Relaxed point defects in Cu2SnSeS2 (Cmc21)

Each is one defect in a periodic cell, named by the atoms that it adds and removes. Nearby atoms may have rearranged, and its site needn't be the most stable one. Unless it was free, the lattice is the bulk crystal's, which may come from another functional.

One Cu vacancy (Cu15S16Se8Sn8), relaxed in r2SCAN:
47
Lattice="0 6.7297 -6.4499 0 13.4594 0 11.6328 0 0" pbc="T T T"
Cu 2.092 14.499 -6.435
Cu 9.537 14.491 -6.434
Cu 7.916 17.872 -6.445
S 3.733 4.423 -4.165
S 7.881 4.414 -4.154
S 2.052 7.777 -4.168
S 9.585 7.783 -4.159
S 3.752 11.133 -4.161
S 7.881 11.146 -4.156
S 2.069 14.503 -4.148
S 9.57 14.502 -4.145
Se 0.01 4.627 -4.034
Se 5.814 8.015 -4.038
Se 11.624 11.352 -4.043
Se 5.822 14.739 -4.047
Sn 5.805 5.457 -3.45
Sn 0.039 8.788 -3.42
Sn 5.81 12.181 -3.431
Sn 0.003 15.54 -3.397
Cu 2.098 5.73 -3.205
Cu 9.546 5.687 -3.228
Cu 3.676 9.039 -3.223
Cu 7.923 9.051 -3.229
Cu 2.09 12.398 -3.209
Cu 9.541 12.411 -3.205
Cu 3.73 15.794 -3.214
Cu 7.92 15.786 -3.209
S 3.767 2.321 -0.951
S 7.915 2.301 -0.92
S 2.054 5.672 -0.911
S 9.571 5.677 -0.933
S 3.753 9.044 -0.925
S 7.898 9.052 -0.933
S 2.05 12.412 -0.944
S 9.584 12.409 -0.915
Se 0.103 2.059 -0.797
Se 5.814 5.452 -0.814
Se 11.622 8.812 -0.784
Se 5.815 12.199 -0.802
Sn 5.798 1.322 -0.236
Sn 11.622 4.586 -0.224
Sn 5.828 8.009 -0.227
Sn 0.04 11.378 -0.225
Cu 9.623 1.072 -0.011
Cu 3.713 4.372 -0.005
Cu 7.914 4.397 0
Cu 3.681 11.144 -0.012
